Relaxed point defects in ZrCaCu2O4 (Pbcm)

Each is one defect in a periodic cell, named by the atoms that it adds and removes. Nearby atoms may have rearranged, and its site needn't be the most stable one. Unless it was free, the lattice is the bulk crystal's, which may come from another functional.

Ca in place of one Cu atom (Ca17Cu31O64Zr16, charge +1), loosely relaxed in r2SCAN:
128
Lattice="-6.8973 0 11.449 -6.8973 0 -11.449 -6.8973 -11.6773 0" pbc="T T T"
Cu -14.464 -11.342 -8.588
Ca -11.974 -8.146 -8.585
Cu -11.428 -5.223 -8.588
Cu -9.236 -2.316 -8.584
O -14.49 -11.266 -6.76
O -11.416 -11.036 -6.796
O -9.409 -8.108 -6.791
O -7.634 -5.422 -6.77
O -11.403 -5.346 -6.781
O -6.165 -2.508 -6.761
O -9.309 -2.319 -6.78
O -12.982 -8.325 -6.656
Zr -12.926 -10.208 -5.652
Ca -9.5 -10.216 -5.738
Ca -9.498 -4.378 -5.748
Ca -11.194 -1.461 -5.694
Zr -7.774 -1.456 -5.736
Ca -11.19 -7.266 -5.366
O -14.55 -9.174 -4.683
O -11.393 -3.547 -4.672
O -7.631 -3.323 -4.696
O -9.288 -0.588 -4.669
O -6.169 -0.419 -4.681
O -11.362 -9.421 -4.589
O -9.221 -6.396 -4.636
O -13.119 -6.191 -4.642
Cu -14.504 -9.187 -2.851
Cu -7.608 -9.188 -2.876
Cu -6.286 -6.179 -2.909
Cu -11.453 -3.517 -2.859
Cu -4.556 -3.516 -2.867
Cu -7.571 -3.363 -2.866
Cu -9.239 -0.574 -2.861
Cu -2.341 -0.574 -2.864
Cu -6.244 -0.401 -2.859
Cu -11.452 -9.42 -2.788
Cu -9.176 -6.37 -2.836
Cu -13.183 -6.179 -2.817
O -18.258 -9.422 -1.139
O -16.118 -6.398 -1.086
O -6.222 -6.192 -1.084
O -11.389 -3.505 -1.054
O -4.496 -3.547 -1.054
O -9.301 -0.587 -1.054
O -2.391 -0.587 -1.056
O -11.389 -9.351 -0.996
O -7.654 -9.175 -1.045
O -14.544 -9.149 -1.017
O -9.292 -6.43 -1.04
O -13.075 -6.255 -0.997
O -14.528 -3.322 -1.031
O -7.621 -3.333 -1.033
O -13.065 -0.418 -1.038
O -6.179 -0.404 -1.034
Ca -16.397 -10.215 0.012
Zr -12.931 -10.226 0.003
Ca -9.502 -10.23 0.047
Zr -14.673 -7.291 0.044
Ca -11.187 -7.293 0.021
Zr -7.76 -7.308 0.002
Zr -12.915 -4.369 -0.015
Ca -9.5 -4.38 0.01
Zr -6.023 -4.373 0.021
Ca -2.601 -4.375 0.022
Ca -11.193 -1.45 0.001
Zr -7.783 -1.465 -0.014
Ca -4.294 -1.463 -0.03
Zr -0.879 -1.458 0.012
O -6.084 -8.324 0.935
O -14.535 -11.28 1.037
O -7.592 -11.265 1.033
O -13.085 -8.355 1.048
O -14.531 -5.422 1.043
O -7.614 -5.441 1.046
O -13.063 -2.509 1.035
O -6.162 -2.514 1.035
O -11.417 -11.102 1.06
O -18.314 -11.036 1.069
O -9.275 -8.159 1.065
O -16.307 -8.107 1.066
O -4.506 -5.346 1.054
O -11.405 -5.232 1.058
O -9.295 -2.318 1.061
O -2.412 -2.32 1.06
Cu -14.472 -11.294 2.861
Cu -18.315 -11.164 2.861
Cu -11.462 -11.112 2.861
Cu -13.161 -8.341 2.865
Cu -9.311 -8.176 2.861
Cu -15.984 -8.092 2.862
Cu -14.489 -5.451 2.861
Cu -7.571 -5.358 2.862
Cu -11.458 -5.26 2.86
Cu -13.125 -2.461 2.861
Cu -6.211 -2.514 2.862
Cu -9.233 -2.336 2.865
O -14.535 -11.279 4.685
O -11.415 -11.102 4.662
O -13.085 -8.355 4.681
O -9.274 -8.16 4.657
O -7.613 -5.441 4.677
O -11.405 -5.232 4.663
O -6.161 -2.514 4.688
O -9.294 -2.318 4.669
Zr -12.93 -10.23 5.721
Ca -9.501 -10.23 5.675
Zr -14.675 -7.288 5.681
Ca -11.184 -7.291 5.703
Zr -7.763 -7.306 5.722
Zr -12.915 -4.369 5.736
Ca -9.5 -4.383 5.713
Zr -6.023 -4.372 5.7
Zr -7.78 -1.462 5.74
Ca -11.196 -1.448 5.723
O -11.389 -9.351 6.718
O -14.544 -9.149 6.738
O -13.075 -6.254 6.72
O -9.293 -6.43 6.766
O -11.389 -3.505 6.776
O -7.621 -3.333 6.755
O -9.301 -0.588 6.778
O -6.178 -0.403 6.764
Cu -11.452 -9.421 8.51
Cu -9.176 -6.371 8.562
Cu -7.57 -3.362 8.588
Cu -6.242 -0.401 8.588
Ca -11.192 -7.268 11.09
Zr -12.926 -10.203 11.375

Ca in place of one Zr atom (Ca17Cu32O64Zr15, charge -2), relaxed in r2SCAN:
128
Lattice="-6.8973 0 11.449 -6.8973 0 -11.449 -6.8973 -11.6773 0" pbc="T T T"
Cu -14.557 -11.354 -8.578
Cu -13.12 -8.162 -8.582
Cu -11.457 -5.265 -8.584
Cu -9.24 -2.347 -8.594
O -11.398 -11.081 -6.773
O -13.062 -8.341 -6.756
O -9.303 -8.161 -6.771
O -7.622 -5.433 -6.76
O -11.393 -5.247 -6.775
O -6.172 -2.513 -6.753
O -9.297 -2.326 -6.782
O -14.525 -11.269 -6.749
Zr -12.913 -10.215 -5.745
Ca -9.504 -10.221 -5.732
Ca -11.195 -7.297 -5.715
Zr -7.774 -7.3 -5.724
Zr -12.92 -4.379 -5.726
Ca -9.494 -4.378 -5.729
Ca -11.193 -1.458 -5.736
Zr -7.777 -1.456 -5.728
O -11.398 -9.35 -4.67
O -14.526 -9.158 -4.701
O -9.296 -6.429 -4.672
O -13.072 -6.239 -4.693
O -11.393 -3.511 -4.679
O -7.623 -3.325 -4.693
O -9.303 -0.594 -4.677
O -6.169 -0.403 -4.697
Cu -11.452 -9.335 -2.863
Cu -14.477 -9.158 -2.869
Cu -7.66 -9.083 -2.875
Cu -9.239 -6.409 -2.86
Cu -13.15 -6.249 -2.864
Cu -6.256 -6.227 -2.866
Cu -11.458 -3.494 -2.869
Cu -4.556 -3.494 -2.867
Cu -7.549 -3.315 -2.864
Cu -9.235 -0.579 -2.869
Cu -2.368 -0.617 -2.865
Cu -6.21 -0.414 -2.866
O -11.389 -9.356 -1.061
O -18.087 -9.231 -1.107
O -7.769 -9.045 -1.078
O -16.177 -6.422 -1.067
O -9.332 -6.374 -1.06
O -11.395 -3.535 -1.068
O -4.505 -3.512 -1.066
O -13.098 -0.641 -1.073
O -9.274 -0.614 -1.073
O -2.438 -0.617 -1.068
O -14.492 -9.162 -1.044
O -13.066 -6.259 -1.042
O -6.194 -6.19 -1.048
O -14.543 -3.397 -1.037
O -7.615 -3.3 -1.041
O -6.159 -0.401 -1.041
Ca -19.806 -10.217 -0.002
Ca -16.413 -10.216 -0.004
Zr -12.908 -10.218 -0.002
Ca -9.468 -10.217 -0.001
Zr -14.679 -7.308 -0.012
Ca -11.185 -7.29 -0.019
Zr -7.773 -7.313 0
Zr -12.927 -4.378 -0.018
Ca -9.506 -4.367 -0.004
Zr -6.03 -4.377 0.016
Ca -2.608 -4.392 -0.001
Ca -11.208 -1.452 0.008
Ca -4.29 -1.469 0.013
Zr -7.78 -1.45 0.009
Zr -0.873 -1.446 -0.004
O -14.495 -11.272 1.039
O -13.055 -8.355 1.035
O -14.511 -5.457 1.037
O -7.646 -5.36 1.033
O -13.091 -2.567 1.049
O -6.169 -2.497 1.041
O -7.768 -11.39 1.074
O -18.086 -11.202 1.101
O -11.391 -11.081 1.058
O -16.172 -8.142 1.073
O -9.336 -8.139 1.068
O -6.201 -8.116 1.067
O -11.403 -5.247 1.061
O -4.498 -5.222 1.064
O -2.436 -2.383 1.054
O -9.281 -2.335 1.061
Cu -14.486 -11.276 2.865
Cu -18.212 -11.174 2.864
Cu -11.454 -11.102 2.859
Cu -13.104 -8.342 2.861
Cu -16.132 -8.178 2.87
Cu -9.271 -8.134 2.866
Cu -14.439 -5.441 2.86
Cu -7.561 -5.404 2.855
Cu -11.452 -5.265 2.863
Cu -13.157 -2.527 2.867
Cu -6.25 -2.506 2.864
Cu -9.238 -2.335 2.863
O -14.527 -11.277 4.695
O -11.398 -11.085 4.665
O -13.065 -8.352 4.691
O -9.307 -8.158 4.674
O -7.625 -5.427 4.687
O -11.392 -5.245 4.672
O -6.173 -2.516 4.692
O -9.295 -2.327 4.672
Zr -12.913 -10.219 5.74
Ca -9.504 -10.215 5.726
Ca -11.197 -7.299 5.736
Zr -7.774 -7.297 5.71
Zr -12.918 -4.379 5.722
Ca -9.495 -4.378 5.721
Ca -11.195 -1.456 5.71
Zr -7.777 -1.458 5.734
O -14.526 -9.167 6.745
O -11.397 -9.353 6.767
O -9.294 -6.428 6.771
O -13.069 -6.241 6.753
O -11.392 -3.512 6.772
O -7.626 -3.33 6.756
O -9.306 -0.596 6.775
O -6.165 -0.413 6.751
Cu -11.316 -9.261 8.579
Cu -9.237 -6.421 8.58
Cu -7.564 -3.358 8.589
Cu -6.221 -0.584 8.576
Ca -11.206 -7.305 11.435

Ca in place of one Zr atom (Ca17Cu32O64Zr15, charge -1, atomic moments summing to 1 μB), loosely relaxed in r2SCAN:
128
Lattice="-6.8973 0 11.449 -6.8973 0 -11.449 -6.8973 -11.6773 0" pbc="T T T"
Cu -14.569 -11.365 -8.583
Cu -13.125 -8.159 -8.583
Cu -11.464 -5.267 -8.589
Cu -9.233 -2.335 -8.583
O -14.52 -11.27 -6.757
O -11.402 -11.083 -6.779
O -13.064 -8.346 -6.76
O -9.306 -8.161 -6.782
O -7.623 -5.432 -6.761
O -11.393 -5.246 -6.78
O -6.17 -2.512 -6.757
O -9.295 -2.322 -6.774
Zr -12.917 -10.213 -5.728
Ca -9.502 -10.216 -5.728
Ca -11.197 -7.296 -5.718
Zr -7.775 -7.302 -5.733
Zr -12.917 -4.379 -5.726
Ca -9.498 -4.38 -5.727
Ca -11.197 -1.459 -5.732
Zr -7.774 -1.453 -5.721
O -11.394 -9.349 -4.672
O -14.528 -9.161 -4.697
O -9.295 -6.435 -4.676
O -13.075 -6.24 -4.69
O -11.392 -3.512 -4.672
O -7.625 -3.325 -4.693
O -9.305 -0.595 -4.669
O -6.167 -0.402 -4.692
Cu -11.453 -9.333 -2.866
Cu -14.464 -9.16 -2.868
Cu -7.667 -9.072 -2.872
Cu -9.233 -6.422 -2.867
Cu -13.152 -6.251 -2.864
Cu -6.257 -6.224 -2.866
Cu -11.46 -3.492 -2.863
Cu -4.556 -3.502 -2.863
Cu -7.553 -3.314 -2.865
Cu -9.231 -0.581 -2.863
Cu -2.35 -0.598 -2.862
Cu -6.217 -0.413 -2.864
O -11.389 -9.352 -1.066
O -18.094 -9.241 -1.11
O -7.769 -9.04 -1.077
O -16.18 -6.43 -1.062
O -9.331 -6.379 -1.068
O -11.394 -3.539 -1.064
O -4.504 -3.515 -1.063
O -13.098 -0.636 -1.073
O -9.273 -0.613 -1.068
O -2.434 -0.616 -1.068
O -14.49 -9.162 -1.044
O -13.067 -6.258 -1.043
O -6.191 -6.193 -1.05
O -14.542 -3.395 -1.042
O -7.616 -3.3 -1.042
O -6.158 -0.4 -1.04
Ca -19.82 -10.217 -0.002
Ca -16.399 -10.216 -0.004
Zr -12.902 -10.217 -0.002
Ca -9.477 -10.217 -0.002
Ca -18.106 -7.304 -0.001
Zr -14.671 -7.31 -0.009
Ca -11.188 -7.291 -0.019
Zr -7.773 -7.304 0.004
Zr -12.929 -4.38 -0.02
Ca -9.502 -4.367 -0.002
Zr -6.033 -4.376 0.016
Ca -2.605 -4.389 -0.002
Ca -11.209 -1.453 -0.007
Ca -4.291 -1.468 0.013
Zr -0.876 -1.454 -0.01
Zr -7.772 -1.449 0.006
O -14.491 -11.273 1.039
O -13.054 -8.356 1.036
O -14.513 -5.457 1.037
O -7.645 -5.363 1.037
O -13.088 -2.563 1.046
O -6.169 -2.498 1.042
O -7.77 -11.395 1.07
O -18.092 -11.195 1.104
O -11.39 -11.083 1.062
O -16.173 -8.145 1.064
O -9.331 -8.14 1.066
O -6.202 -8.12 1.067
O -11.401 -5.244 1.059
O -4.498 -5.219 1.06
O -2.434 -2.378 1.065
O -9.283 -2.326 1.06
Cu -14.47 -11.273 2.863
Cu -18.226 -11.186 2.861
Cu -11.455 -11.101 2.863
Cu -13.113 -8.342 2.86
Cu -16.132 -8.177 2.859
Cu -9.249 -8.155 2.862
Cu -14.446 -5.442 2.859
Cu -7.555 -5.414 2.86
Cu -11.451 -5.256 2.859
Cu -13.155 -2.532 2.864
Cu -6.252 -2.505 2.864
Cu -9.239 -2.322 2.86
O -14.528 -11.274 4.693
O -11.394 -11.085 4.668
O -13.063 -8.351 4.689
O -9.303 -8.164 4.669
O -7.625 -5.43 4.691
O -11.391 -5.241 4.667
O -6.177 -2.515 4.69
O -9.298 -2.322 4.668
Zr -12.917 -10.22 5.722
Ca -9.502 -10.219 5.723
Ca -11.194 -7.296 5.723
Zr -7.774 -7.298 5.711
Zr -12.917 -4.378 5.722
Ca -9.496 -4.379 5.723
Ca -11.194 -1.458 5.725
Zr -7.776 -1.457 5.736
O -11.401 -9.351 6.773
O -14.521 -9.165 6.751
O -9.297 -6.434 6.78
O -13.069 -6.243 6.755
O -11.392 -3.516 6.778
O -7.626 -3.328 6.754
O -9.303 -0.591 6.78
O -6.168 -0.407 6.754
Cu -11.329 -9.251 8.581
Cu -9.24 -6.434 8.588
Cu -7.558 -3.347 8.585
Cu -6.229 -0.59 8.577

Cu in place of one O atom (Ca16Cu33O63Zr16, charge +1), loosely relaxed in r2SCAN:
128
Lattice="-6.8973 0 11.449 -6.8973 0 -11.449 -6.8973 -11.6773 0" pbc="T T T"
Zr -12.92 -10.222 -11.403
Cu -9.984 -6.674 -9.629
Cu -13.067 -8.314 -8.653
Cu -14.462 -11.297 -8.581
Cu -11.597 -5.171 -8.594
Cu -9.24 -2.35 -8.595
O -14.519 -11.292 -6.754
O -11.388 -11.101 -6.766
O -13.085 -8.391 -6.811
O -9.233 -8.264 -6.817
O -7.658 -5.477 -6.784
O -11.421 -5.221 -6.796
O -6.174 -2.519 -6.765
O -9.294 -2.341 -6.789
Ca -11.174 -7.335 -5.844
Ca -16.387 -10.243 -5.727
Zr -12.917 -10.235 -5.723
Ca -9.494 -10.246 -5.681
Zr -14.655 -7.327 -5.726
Zr -12.925 -4.405 -5.673
Ca -9.502 -4.398 -5.722
Ca -11.191 -1.479 -5.734
Zr -7.781 -1.482 -5.713
O -11.404 -9.341 -4.678
O -9.321 -6.476 -4.688
O -13.036 -6.293 -4.687
O -11.388 -3.527 -4.661
O -7.619 -3.353 -4.696
O -9.302 -0.616 -4.657
O -6.173 -0.419 -4.685
O -14.505 -9.169 -4.647
Cu -11.466 -9.323 -2.872
Cu -7.543 -9.185 -2.855
Cu -9.242 -6.427 -2.876
Cu -13.118 -6.324 -2.856
Cu -6.343 -6.15 -2.931
Cu -4.602 -3.563 -2.863
Cu -11.451 -3.495 -2.862
Cu -7.533 -3.351 -2.865
Cu -9.236 -0.569 -2.854
Cu -2.33 -0.608 -2.858
Cu -6.235 -0.426 -2.861
Cu -14.512 -9.104 -2.796
O -18.257 -9.457 -1.069
O -11.407 -9.347 -1.068
O -9.292 -6.429 -1.065
O -6.291 -6.145 -1.104
O -11.367 -3.492 -1.059
O -2.4 -0.603 -1.051
O -7.607 -9.153 -1.026
O -16.143 -6.556 -1.026
O -13.061 -6.248 -1.013
O -4.511 -3.559 -1.048
O -14.484 -3.304 -1.046
O -7.588 -3.321 -1.026
O -9.28 -0.547 -1.043
O -13.077 -0.388 -1.03
O -6.163 -0.401 -1.034
O -14.585 -9.117 -0.938
Zr -12.908 -10.226 -0.01
Ca -9.501 -10.216 -0.026
Ca -11.159 -7.293 -0.013
Zr -7.795 -7.297 0.015
Ca -9.479 -4.369 -0.018
Zr -6.035 -4.364 0.045
Zr -12.877 -4.325 0.019
Zr -7.771 -1.45 -0.009
Ca -4.29 -1.47 -0.005
Zr -0.874 -1.453 0.005
Ca -11.182 -1.434 -0.022
Ca -16.401 -10.221 0.077
Zr -14.558 -7.245 0.064
O -14.513 -11.271 1.039
O -7.632 -11.264 1.039
O -11.399 -11.082 1.049
O -13.004 -8.342 1.037
O -6.104 -8.29 0.955
O -14.497 -5.352 1.008
O -4.437 -5.386 1.03
O -11.369 -5.234 1.048
O -13.041 -2.486 1.035
O -6.157 -2.511 1.045
O -2.396 -2.363 1.041
O -18.289 -11.091 1.078
O -9.299 -8.173 1.063
O -7.617 -5.429 1.05
O -9.283 -2.312 1.05
Cu -15.693 -8.308 2.763
Cu -14.629 -5.568 2.834
Cu -14.476 -11.183 2.863
Cu -18.353 -11.107 2.878
Cu -11.454 -11.101 2.857
Cu -13.126 -8.399 2.861
Cu -9.237 -8.184 2.87
Cu -7.539 -5.42 2.875
Cu -11.367 -5.262 2.854
Cu -6.213 -2.593 2.87
Cu -13.119 -2.437 2.862
Cu -9.247 -2.352 2.859
O -14.524 -11.283 4.685
O -11.391 -11.104 4.66
O -13.048 -8.387 4.686
O -9.288 -8.182 4.675
O -7.62 -5.453 4.704
O -11.375 -5.269 4.654
O -6.176 -2.55 4.695
O -9.305 -2.352 4.663
Zr -12.911 -10.246 5.733
Zr -14.687 -7.345 5.712
Ca -11.189 -7.316 5.738
Zr -12.923 -4.405 5.672
Ca -9.504 -4.403 5.746
Ca -11.197 -1.487 5.738
Zr -7.78 -1.475 5.7
O -13.073 -6.254 6.712
O -11.378 -9.384 6.779
O -14.498 -9.19 6.773
O -9.277 -6.466 6.797
O -11.424 -3.555 6.78
O -7.63 -3.337 6.76
O -9.292 -0.636 6.789
O -6.175 -0.433 6.756
Cu -11.415 -9.464 8.576
Cu -9.146 -6.564 8.596
Cu -7.531 -3.31 8.581
Cu -6.238 -0.413 8.587
Ca -11.342 -7.289 10.945
Ca -9.461 -4.377 11.333

Cu in place of one O atom (Ca16Cu33O63Zr16, charge +3), loosely relaxed in r2SCAN:
128
Lattice="-6.8973 0 11.449 -6.8973 0 -11.449 -6.8973 -11.6773 0" pbc="T T T"
Cu -9.428 -4.831 -9.578
Cu -9.191 -2.501 -8.663
Cu -14.471 -11.261 -8.587
Cu -13.084 -8.357 -8.568
Cu -11.521 -5.351 -8.588
Cu -9.523 -6.821 -8.206
O -9.289 -2.352 -6.864
O -14.532 -11.284 -6.762
O -11.432 -11.096 -6.798
O -9.318 -8.09 -6.848
O -7.587 -5.472 -6.778
O -11.44 -5.316 -6.791
O -6.178 -2.548 -6.756
O -13.063 -8.372 -6.736
Zr -7.785 -1.478 -5.757
Zr -12.929 -10.252 -5.699
Ca -16.412 -10.246 -5.698
Zr -7.785 -7.34 -5.685
Ca -9.506 -4.396 -5.746
Zr -6.029 -4.395 -5.691
Ca -11.215 -7.33 -5.603
O -14.528 -9.181 -4.667
O -13.1 -6.252 -4.683
O -11.405 -3.553 -4.679
O -7.653 -3.346 -4.699
O -9.324 -0.655 -4.709
O -6.197 -0.442 -4.68
O -11.389 -9.412 -4.643
O -9.293 -6.424 -4.648
Cu -7.6 -9.175 -2.87
Cu -13.077 -6.254 -2.877
Cu -6.255 -6.267 -2.857
Cu -11.44 -3.505 -2.87
Cu -4.71 -3.416 -2.911
Cu -7.608 -3.337 -2.868
Cu -9.246 -0.695 -2.913
Cu -2.367 -0.649 -2.857
Cu -11.478 -9.35 -2.84
Cu -14.496 -9.118 -2.842
Cu -9.222 -6.424 -2.843
Cu -6.226 -0.48 -2.849
O -12.918 -6.204 -1.063
O -11.364 -3.526 -1.051
O -4.617 -3.475 -1.113
O -14.368 -3.303 -1.099
O -9.286 -0.675 -1.106
O -18.291 -9.337 -1.028
O -11.465 -9.329 -1.026
O -14.565 -9.166 -0.994
O -7.596 -9.19 -1.039
O -9.297 -6.465 -1.031
O -6.166 -6.236 -1.024
O -7.618 -3.362 -1.027
O -2.419 -0.708 -1.033
O -13.076 -0.433 -1.018
O -6.157 -0.415 -1.006
O -16.213 -6.669 -0.945
Ca -16.406 -10.335 -0.192
Zr -14.392 -7.236 -0.244
Ca -9.503 -10.255 -0.087
Zr -19.819 -10.248 0.035
Zr -7.776 -7.345 -0.008
Ca -4.421 -7.276 -0.038
Ca -9.476 -4.403 0.006
Zr -6.064 -4.371 0.013
Zr -14.66 -1.483 0.014
Ca -11.17 -1.463 0
Zr -7.776 -1.49 0.008
Zr -12.911 -10.281 0.055
Ca -11.113 -7.336 0.109
Zr -12.835 -4.297 0.071
Ca -4.29 -1.523 0.087
O -14.58 -11.275 1.017
O -7.646 -11.312 1.032
O -18.235 -11.07 1.039
O -6.15 -8.369 1.049
O -13.167 -8.316 1.05
O -14.52 -5.46 0.991
O -4.373 -5.189 1.041
O -2.353 -2.664 0.962
O -11.368 -11.105 1.062
O -9.249 -8.248 1.065
O -7.595 -5.468 1.051
O -11.366 -5.261 1.091
O -13.031 -2.496 1.06
O -6.182 -2.54 1.051
O -9.29 -2.344 1.059
Cu -14.465 -11.35 2.85
Cu -18.363 -11.109 2.849
Cu -11.452 -11.094 2.867
Cu -13.115 -8.338 2.875
Cu -9.202 -8.251 2.872
Cu -14.278 -5.516 2.854
Cu -7.55 -5.464 2.873
Cu -11.49 -5.272 2.89
Cu -13.091 -2.526 2.879
Cu -6.27 -2.522 2.871
Cu -9.237 -2.349 2.867
O -14.521 -11.3 4.674
O -11.408 -11.091 4.667
O -13.084 -8.377 4.696
O -9.312 -8.191 4.673
O -7.645 -5.464 4.693
O -11.409 -5.272 4.686
O -6.183 -2.546 4.686
O -9.311 -2.353 4.671
Ca -16.415 -10.217 5.626
Zr -12.925 -10.25 5.736
Ca -11.207 -7.33 5.742
Zr -7.787 -7.337 5.709
Zr -6.053 -4.387 5.732
Ca -11.2 -1.465 5.714
Zr -7.803 -1.461 5.723
Ca -4.31 -1.489 5.68
Ca -9.511 -4.411 5.753
O -14.569 -9.196 6.747
O -7.639 -3.347 6.734
O -11.418 -9.378 6.806
O -13.085 -6.264 6.771
O -11.395 -3.512 6.763
O -9.307 -0.583 6.782
O -6.177 -0.436 6.762
O -9.29 -6.502 6.854
Cu -7.417 -3.24 8.528
Cu -11.452 -9.326 8.606
Cu -6.23 -0.48 8.591
Cu -9.214 -6.732 8.651
Ca -9.481 -4.34 10.664

Cu in place of one O atom (Ca16Cu33O63Zr16, charge -1), loosely relaxed in r2SCAN:
128
Lattice="-6.8973 0 11.449 -6.8973 0 -11.449 -6.8973 -11.6773 0" pbc="T T T"
Cu -10.94 -8.905 -9.162
Cu -14.469 -11.317 -8.593
Cu -13.212 -8.267 -8.586
Cu -11.418 -5.368 -8.604
Cu -9.233 -2.271 -8.597
O -14.513 -11.255 -6.767
O -11.414 -11.111 -6.787
O -9.358 -8.213 -6.84
O -11.385 -5.26 -6.795
O -7.62 -5.271 -6.798
O -6.142 -2.477 -6.772
O -9.294 -2.31 -6.792
O -13.103 -8.354 -6.743
Zr -12.901 -4.387 -5.754
Zr -7.759 -1.461 -5.751
Zr -12.913 -10.217 -5.715
Ca -11.145 -7.309 -5.733
Ca -9.474 -4.379 -5.714
Ca -11.188 -1.457 -5.723
Zr -14.659 -7.301 -5.623
O -9.211 -6.452 -4.773
O -11.38 -9.37 -4.684
O -13.043 -6.227 -4.651
O -11.396 -3.524 -4.676
O -7.597 -3.29 -4.693
O -9.28 -0.591 -4.679
O -6.17 -0.398 -4.69
O -14.507 -9.172 -4.614
Cu -9.163 -6.431 -2.964
Cu -11.411 -9.382 -2.881
Cu -7.597 -9.111 -2.946
Cu -6.252 -6.246 -2.937
Cu -11.447 -3.491 -2.871
Cu -4.554 -3.49 -2.872
Cu -7.537 -3.299 -2.868
Cu -9.231 -0.566 -2.873
Cu -2.337 -0.569 -2.869
Cu -6.228 -0.433 -2.866
Cu -14.522 -9.087 -2.758
Cu -13.124 -6.249 -2.811
O -11.35 -9.377 -1.086
O -7.631 -9.159 -1.101
O -9.281 -6.398 -1.145
O -6.176 -6.213 -1.093
O -11.356 -3.494 -1.073
O -4.49 -3.517 -1.069
O -14.49 -3.275 -1.055
O -9.281 -0.553 -1.066
O -2.394 -0.568 -1.062
O -13.086 -0.386 -1.059
O -18.272 -9.352 -1.045
O -13.036 -6.227 -0.977
O -7.617 -3.31 -1.041
O -6.164 -0.405 -1.046
O -14.569 -9.091 -0.897
O -16.126 -6.597 -0.865
Ca -11.144 -7.282 -0.075
Zr -7.786 -7.28 -0.09
Ca -4.353 -7.262 -0.062
Ca -11.18 -1.441 -0.073
Ca -16.388 -10.224 0.029
Zr -12.895 -10.186 -0.01
Ca -9.498 -10.205 0.024
Ca -9.479 -4.366 -0.013
Zr -6.017 -4.363 -0.004
Zr -12.889 -4.333 0.026
Ca -4.287 -1.453 -0.027
Zr -0.882 -1.45 -0.001
Zr -7.763 -1.441 -0.008
Zr -14.501 -7.214 0.265
O -14.499 -11.277 1.028
O -7.621 -11.252 1.026
O -18.346 -11.134 1.038
O -12.862 -8.38 0.999
O -6.246 -8.356 1.008
O -9.272 -8.116 1.044
O -7.612 -5.45 1.022
O -14.492 -5.221 1.002
O -11.357 -5.233 1.05
O -4.502 -5.235 1.033
O -13.03 -2.45 1.023
O -6.162 -2.501 1.023
O -9.297 -2.304 1.043
O -2.401 -2.326 1.042
O -11.392 -11.101 1.051
Cu -15.835 -7.922 2.643
Cu -13.446 -8.058 2.824
Cu -14.532 -5.908 2.824
Cu -14.459 -11.33 2.854
Cu -18.396 -11.196 2.857
Cu -11.414 -11.171 2.858
Cu -9.193 -8.098 2.866
Cu -7.569 -5.506 2.864
Cu -11.396 -5.295 2.857
Cu -13.073 -2.362 2.855
Cu -6.224 -2.445 2.853
Cu -9.24 -2.33 2.855
O -14.498 -11.292 4.676
O -11.374 -11.1 4.66
O -12.927 -8.407 4.66
O -9.254 -8.116 4.686
O -7.619 -5.47 4.706
O -11.358 -5.253 4.662
O -6.156 -2.52 4.676
O -9.294 -2.343 4.663
Zr -14.648 -7.291 5.382
Ca -16.37 -10.204 5.679
Zr -12.902 -10.189 5.72
Ca -9.487 -10.215 5.696
Zr -12.92 -4.398 5.692
Ca -11.182 -1.467 5.748
Zr -7.762 -1.461 5.711
Ca -11.182 -7.298 5.767
Ca -9.488 -4.393 5.755
O -14.504 -9.133 6.67
O -13.073 -6.247 6.684
O -7.608 -3.331 6.746
O -6.163 -0.421 6.747
O -11.347 -9.377 6.792
O -11.382 -3.516 6.776
O -9.279 -0.592 6.772
O -9.272 -6.448 6.915
Cu -11.391 -9.356 8.593
Cu -7.528 -3.271 8.572
Cu -6.247 -0.427 8.567
Cu -9.154 -6.578 8.741
Zr -12.94 -10.213 11.403
Ca -9.477 -4.39 11.41
